Relaxed structures from a DFT study of Hf on Si's site in SiGe (F-43m)

They can include metastable forms and reference structures, such as a clean host or a free molecule. Learned potentials proposed many of the starting structures, and made any amorphous part.

A periodic cell (Ge128HfSi127), relaxed in r2SCAN:
256
Lattice="-11.0935 11.0935 11.0935 11.0935 -11.0935 11.0935 11.0935 11.0935 -11.0935" pbc="T T T"
Si 9.705 9.714 -9.7
Ge 8.32 8.32 -8.319
Ge 13.864 8.319 -8.319
Ge 8.319 13.864 -8.317
Si 9.706 6.933 -6.933
Si 6.933 9.706 -6.933
Ge 8.32 5.546 -5.547
Ge 5.548 8.319 -5.547
Ge 11.093 8.32 -5.547
Ge 8.319 11.096 -5.55
Ge 5.548 13.868 -5.545
Si 9.706 4.16 -4.16
Si 6.934 6.935 -4.161
Si 12.478 6.932 -4.161
Si 4.16 9.707 -4.16
Si 9.707 9.714 -4.167
Si 6.933 12.48 -4.16
Si 4.164 15.256 -4.157
Ge 8.318 2.775 -2.775
Ge 13.867 2.773 -2.775
Ge 5.544 5.549 -2.776
Ge 11.092 5.548 -2.775
Ge 16.638 5.543 -2.771
Ge 8.319 8.332 -2.785
Ge 13.863 8.318 -2.771
Ge 5.548 11.094 -2.772
Ge 2.803 13.868 -2.743
Si 6.93 4.162 -1.391
Si 12.479 4.16 -1.387
Si 4.158 6.935 -1.388
Si 15.252 6.932 -1.385
Si 9.708 6.953 -1.406
Si 1.386 9.707 -1.386
Si 6.934 9.708 -1.388
Si 4.179 12.478 -1.367
Si 1.389 15.256 -1.382
Ge 2.771 0 -0.001
Ge 8.321 0.001 -0.003
Ge 19.413 0.001 0.001
Ge -0.001 2.773 0.001
Ge 5.516 2.774 -0.03
Ge 11.091 2.772 -0.003
Ge 16.641 2.773 -0.001
Ge 2.769 5.549 -0.002
Ge 13.865 5.546 0.001
Ge 8.318 5.577 -0.03
Ge -0.001 8.319 0.002
Ge 5.544 8.323 -0.002
Ge 11.092 8.322 -0.001
Ge 2.774 11.094 0.002
Ge 8.32 11.094 0.001
Ge 0.001 13.868 0.002
Ge 5.558 13.867 0.012
Ge 2.775 16.642 0.004
Ge 0 19.426 0.012
Si 6.895 1.392 1.349
Si 12.517 1.381 1.349
Si 9.701 4.197 1.349
Si 4.158 -1.387 1.387
Si 1.386 1.387 1.387
Si 18.027 1.387 1.387
Si -1.386 4.153 1.394
Si 4.155 4.162 1.384
Si 15.254 4.16 1.387
Si 1.384 6.935 1.388
Si 6.93 6.938 1.384
Si 12.479 6.934 1.387
Si -1.387 9.707 1.387
Si 4.158 9.708 1.388
Si 9.706 9.707 1.387
Si 1.386 12.48 1.387
Si 6.94 12.479 1.394
Si -1.387 15.254 1.387
Si 4.161 15.252 1.388
Si 1.385 18.028 1.389
Ge 11.205 -0.113 2.661
Ge 8.207 2.885 2.661
Ge 8.321 -2.776 2.775
Ge 0 0.003 2.777
Ge 5.543 0.001 2.775
Ge 16.641 -0.001 2.772
Ge 2.771 2.775 2.772
Ge 13.869 2.772 2.775
Ge -0.001 5.546 2.774
Ge 11.091 5.55 2.775
Ge 5.516 5.577 2.772
Ge -2.773 8.32 2.774
Ge 2.761 8.332 2.773
Ge 8.318 8.322 2.772
Ge -0.004 11.096 2.773
Ge 5.546 11.094 2.774
Ge 11.09 11.093 2.777
Ge -2.771 13.864 2.773
Ge 2.772 13.866 2.774
Ge -0.001 16.64 2.774
Ge 5.545 16.638 2.774
Si 1.386 -1.387 4.16
Si 6.895 -1.424 4.165
Si 12.517 -1.424 4.155
Si -1.387 1.387 4.16
Si 4.155 1.387 4.16
Hf 9.706 1.386 4.16
Si 15.257 1.387 4.16
Si -4.16 4.16 4.16
Si 1.386 4.16 4.16
Si 6.895 4.197 4.155
Si 12.517 4.197 4.165
Si -1.387 6.933 4.16
Si 9.706 6.937 4.16
Si 4.14 6.953 4.162
Si -4.154 9.714 4.159
Si 1.379 9.714 4.161
Si 6.933 9.707 4.16
Si -1.387 12.48 4.16
Si 4.159 12.48 4.16
Si -4.154 15.247 4.161
Si 1.379 15.247 4.16
Si 4.14 18.007 4.158
Ge 8.318 -5.548 5.548
Ge 13.867 -5.548 5.547
Ge 5.516 -2.804 5.548
Ge 11.091 -2.776 5.546
Ge 2.771 -0.001 5.548
Ge 13.869 0.001 5.545
Ge 0 2.77 5.544
Ge 5.543 2.772 5.546
Ge -2.774 5.546 5.546
Ge 2.771 5.548 5.547
Ge 8.321 5.55 5.545
Ge 13.897 5.577 5.548
Ge -5.535 8.332 5.547
Ge -0.001 8.32 5.547
Ge 5.545 8.322 5.547
Ge 11.094 8.322 5.548
Ge -2.771 11.096 5.548
Ge 2.772 11.094 5.547
Ge 8.323 11.093 5.544
Ge -5.547 13.866 5.547
Ge -0.004 13.864 5.548
Ge 5.546 13.866 5.546
Ge 2.761 16.628 5.547
Ge 8.207 -0.112 5.659
Ge 11.205 2.885 5.659
Si 9.706 -6.934 6.934
Si 6.93 -4.165 6.936
Si 12.479 -4.161 6.933
Si 4.155 -1.389 6.936
Si 1.386 1.387 6.934
Si -1.388 4.153 6.927
Si 4.159 4.16 6.933
Si -4.159 6.935 6.932
Si 1.385 6.932 6.932
Si 6.933 6.934 6.933
Si 12.482 6.938 6.936
Si -6.933 9.708 6.933
Si -1.387 9.706 6.933
Si 4.161 9.708 6.932
Si 9.706 9.707 6.934
Si -4.161 12.48 6.933
Si 1.386 12.48 6.933
Si 6.94 12.481 6.927
Si 4.158 15.252 6.933
Si 9.701 -1.424 6.971
Si 6.895 1.382 6.971
Si 12.517 1.392 6.971
Si 9.711 4.197 6.971
Ge 8.32 -8.32 8.32
Ge 11.092 -5.548 8.321
Ge 13.865 -2.772 8.319
Ge -0.001 0.001 8.32
Ge 11.091 0.001 8.323
Ge -2.774 2.772 8.32
Ge 2.771 2.773 8.321
Ge 8.321 2.772 8.323
Ge -5.544 5.549 8.322
Ge 0 5.535 8.308
Ge 5.547 5.545 8.319
Ge -8.319 8.323 8.322
Ge -2.774 8.319 8.319
Ge 2.775 8.318 8.317
Ge 8.32 8.322 8.321
Ge -5.548 11.094 8.319
Ge 0.001 11.092 8.319
Ge 5.558 11.093 8.308
Ge 8.318 -2.804 8.351
Ge 5.516 -0.001 8.351
Ge 11.094 5.577 8.351
Si 9.706 -9.707 9.707
Si 6.934 -6.935 9.708
Si 12.478 -6.934 9.706
Si 9.708 -4.18 9.727
Si 1.384 -1.386 9.708
Si 6.93 -1.389 9.712
Si -1.387 1.387 9.707
Si 4.14 1.388 9.727
Si 9.706 1.387 9.711
Si -4.159 4.159 9.708
Si 1.385 4.158 9.706
Si 6.933 4.16 9.708
Si -6.933 6.935 9.708
Si -1.389 6.914 9.687
Si 4.161 6.932 9.706
Si 9.704 6.953 9.727
Si -9.708 9.708 9.708
Si -4.16 9.707 9.706
Si 1.389 9.704 9.702
Si 6.935 9.708 9.706
Si -6.954 12.478 9.687
Si -1.387 12.48 9.703
Si 4.179 12.482 9.687
Ge 8.319 -5.559 11.106
Ge 5.544 -2.775 11.097
Ge 2.761 0 11.106
Ge 8.318 -0.001 11.095
Ge -0.001 2.773 11.094
Ge 5.545 2.773 11.095
Ge -2.774 5.545 11.093
Ge 2.775 5.543 11.092
Ge 8.32 5.548 11.095
Ge -5.546 8.321 11.095
Ge 0 8.289 11.063
Ge 5.55 8.318 11.092
Ge 2.803 11.092 11.063
Si -1.382 9.669 12.443
Si 6.934 -4.161 12.482
Si 4.158 -1.386 12.482
Si 1.379 1.388 12.487
Si 6.933 1.387 12.481
Si -1.387 4.16 12.48
Si 4.161 4.158 12.481
Si -4.161 6.932 12.481
Si 1.389 6.929 12.478
Si 6.935 6.932 12.481
Si 4.164 9.704 12.478
Ge 5.548 -5.546 13.867
Ge 2.774 -2.772 13.867
Ge 5.546 0.001 13.867
Ge -2.771 2.774 13.87
Ge 2.772 2.773 13.868
Ge 0.001 5.545 13.866
Ge 5.558 5.535 13.867
Ge 2.803 8.289 13.866
Si 4.179 -4.141 15.252
Si 1.386 -1.386 15.254
Si -1.387 1.387 15.254
Si 4.159 1.387 15.254
Si -4.161 4.16 15.254
Si 1.386 4.16 15.254
Si -1.387 6.929 15.254
Si 4.179 6.914 15.256
Ge 2.772 0 16.64
Ge -0.004 2.774 16.637
Si 1.379 1.386 18.02
Si 4.158 4.159 18.026
Ge -0.001 0 19.413
Ge 2.761 2.774 19.402
